Relaxed structures from a DFT study of gaseous ScH3; name: scandium trihydride

They can include metastable forms and fragments. An ion may have rearranged or come apart. Learned potentials proposed many of the starting structures.

The neutral form of ScH3 (3 H and 1 Sc atoms, singlet), relaxed in ωB97X-D3(BJ):
4
pbc="F F F"
Sc 0 0.002 -0.002
H 1.786 -0.203 0.272
H -0.842 -0.98 -1.28
H -0.945 1.181 1.01

The cation of ScH3 (3 H and 1 Sc atoms, charge +1, doublet), relaxed in ωB97X-D3(BJ):
4
pbc="F F F"
Sc 0.065 0.226 -1.055
H 0.809 0.186 1.036
H -1.113 -1.102 -1.09
H 0.239 0.69 1.109

The anion of ScH3 (3 H and 1 Sc atoms, charge -1, doublet), relaxed in ωB97X-D3(BJ):
4
pbc="F F F"
Sc 0 0.001 -0.002
H 1.936 -0.175 0.287
H -0.887 -1.065 -1.392
H -1.049 1.239 1.107
